Relaxed structures: P6/mmm ScB2(0001) on 4H SiC(0001)B

4 cells of ScB2(0001) on 4 of SiC(0001)B, with [2-1-10] along [11-20]; the film is strained by −2.2% and −2.2% in the plane and +0.8% along its normal. The learned potential PET-MAD placed the film on the substrate, for up to three pairs of terminations. DFT then relaxed up to 6 Å on each side of the interface, with the rest of the substrate held and the rest of the film rigid, and the same atoms of each slab alone.

The interface (32 B, 40 C, 16 Sc and 40 Si atoms), relaxed in r2SCAN+rVV10:
128
Lattice="6.1479 0 0 3.074 5.3243 0 0 0 51.84" pbc="T T F"
C 7.685 4.431 6.703
Si 4.61 0.685 7.814
Si 2.901 3.646 7.814
Si 6.318 3.648 7.817
C 4.608 2.66 8.172
Si 1.534 0.886 8.391
C 0.013 0.008 8.652
C 3.054 0.009 8.653
C 1.534 2.643 8.654
Si 4.61 2.663 10.34
Si 7.682 2.668 10.527
Si 6.152 5.321 10.527
Si 9.212 5.32 10.527
C 3.091 1.785 11.078
C 6.128 1.784 11.077
C 4.608 4.417 11.078
C 7.682 4.436 11.115
Si 3.074 1.775 12.989
Si 6.148 1.775 12.989
Si 4.611 4.437 12.989
Si 7.685 4.437 12.989
C 0 0 13.62
C 3.074 0 13.62
C 1.537 2.662 13.62
C 4.611 2.662 13.62
Si 0 0 15.506
Si 3.074 0 15.506
Si 1.537 2.662 15.506
Si 4.611 2.662 15.506
C 1.537 0.887 16.129
C 4.611 0.887 16.129
C 3.074 3.549 16.129
C 6.148 3.549 16.129
Si 1.537 0.887 18.021
Si 4.611 0.887 18.021
Si 3.074 3.549 18.021
Si 6.148 3.549 18.021
C 0 0 18.651
C 3.074 0 18.651
C 1.537 2.662 18.651
C 4.611 2.662 18.651
Si 0 0 20.537
Si 3.074 0 20.537
Si 1.537 2.662 20.537
Si 4.611 2.662 20.537
C 3.074 1.775 21.16
C 6.148 1.775 21.16
C 4.611 4.437 21.16
C 7.685 4.437 21.16
Si 3.074 1.775 23.052
Si 6.148 1.775 23.052
Si 4.611 4.437 23.052
Si 7.685 4.437 23.052
C 0 0 23.683
C 3.074 0 23.683
C 1.537 2.662 23.683
C 4.611 2.662 23.683
Si 0 0 25.568
Si 3.074 0 25.568
Si 1.537 2.662 25.568
Si 4.611 2.662 25.568
C 1.537 0.888 26.201
C 4.611 0.887 26.19
C 3.074 3.549 26.19
C 6.149 3.55 26.191
Si 1.539 0.888 28.1
Si 4.611 0.887 28.08
Si 3.074 3.549 28.08
Si 6.149 3.55 28.082
C 4.611 2.662 28.698
C 7.686 2.673 28.717
C 6.158 5.318 28.718
C 9.213 5.319 28.712
Si 0.007 0.004 30.599
Si 3.067 0.007 30.611
Si 1.54 2.649 30.609
Si 4.609 2.661 30.572
C 3.085 1.78 31.226
C 6.137 1.779 31.225
C 4.61 4.425 31.225
Sc 4.61 0.913 32.835
Sc 3.096 3.535 32.835
Sc 6.122 3.534 32.836
Sc 1.54 0.888 32.882
B 4.611 2.662 34.546
B 3.071 1.772 34.601
B 6.15 1.773 34.603
B 7.683 2.662 34.569
B 4.611 4.438 34.603
B 7.684 4.435 34.553
B 3.073 5.323 34.569
B 6.147 5.322 34.569
Sc 1.537 0.887 36.368
Sc 4.61 0.888 36.354
Sc 3.075 3.547 36.354
Sc 6.148 3.549 36.352
B 3.074 1.774 38.123
B 6.147 1.774 38.123
B 1.536 2.661 38.123
B 4.611 2.661 38.123
B 4.611 4.436 38.123
B 7.685 4.436 38.123
B 3.074 5.323 38.123
B 6.147 5.323 38.123
Sc 1.536 0.886 39.902
Sc 4.611 0.886 39.902
Sc 3.074 3.548 39.902
Sc 6.147 3.548 39.902
B 3.075 1.769 41.672
B 6.149 1.769 41.672
B 1.536 2.658 41.671
B 4.611 2.658 41.671
B 4.612 4.432 41.672
B 7.686 4.432 41.672
B 3.074 5.32 41.671
B 6.147 5.32 41.671
Sc 1.534 0.882 43.486
Sc 4.608 0.882 43.486
Sc 3.071 3.545 43.486
Sc 6.145 3.545 43.486
B 3.07 1.767 45.154
B 6.144 1.767 45.154
B 1.535 2.656 45.153
B 4.609 2.656 45.153
B 4.607 4.43 45.154
B 7.681 4.43 45.154
B 3.072 5.318 45.153
B 6.146 5.318 45.153

The strained slab of P6/mmm ScB2(0001) alone (32 B and 16 Sc atoms), relaxed in r2SCAN+rVV10:
48
Lattice="6.1479 0 0 3.074 5.3243 0 0 0 25.6" pbc="T T F"
Sc 1.54 0.887 6.636
Sc 4.614 0.887 6.636
Sc 3.077 3.549 6.636
Sc 6.151 3.55 6.636
B 0.004 0 8.373
B 3.078 0 8.373
B 3.075 1.774 8.373
B 6.15 1.774 8.373
B 1.541 2.662 8.373
B 4.615 2.662 8.373
B 4.612 4.436 8.373
B 7.686 4.436 8.373
Sc 1.539 0.887 10.163
Sc 4.613 0.887 10.163
Sc 3.076 3.549 10.163
Sc 6.15 3.549 10.163
B 3.077 1.774 11.929
B 6.151 1.774 11.929
B 1.54 2.662 11.929
B 4.614 2.662 11.929
B 4.614 4.436 11.929
B 7.688 4.436 11.929
B 3.077 5.324 11.929
B 6.151 5.324 11.929
Sc 1.54 0.887 13.708
Sc 4.614 0.887 13.708
Sc 3.077 3.549 13.708
Sc 6.151 3.549 13.708
B 3.078 1.77 15.478
B 6.152 1.77 15.478
B 1.54 2.658 15.478
B 4.614 2.658 15.478
B 4.615 4.432 15.478
B 7.689 4.432 15.478
B 3.077 5.32 15.478
B 6.151 5.32 15.478
Sc 1.538 0.883 17.293
Sc 4.612 0.883 17.293
Sc 3.075 3.545 17.293
Sc 6.149 3.545 17.293
B 3.073 1.768 18.96
B 6.147 1.768 18.96
B 1.538 2.656 18.96
B 4.612 2.656 18.96
B 4.61 4.43 18.96
B 7.684 4.43 18.96
B 3.075 5.319 18.96
B 6.149 5.319 18.96
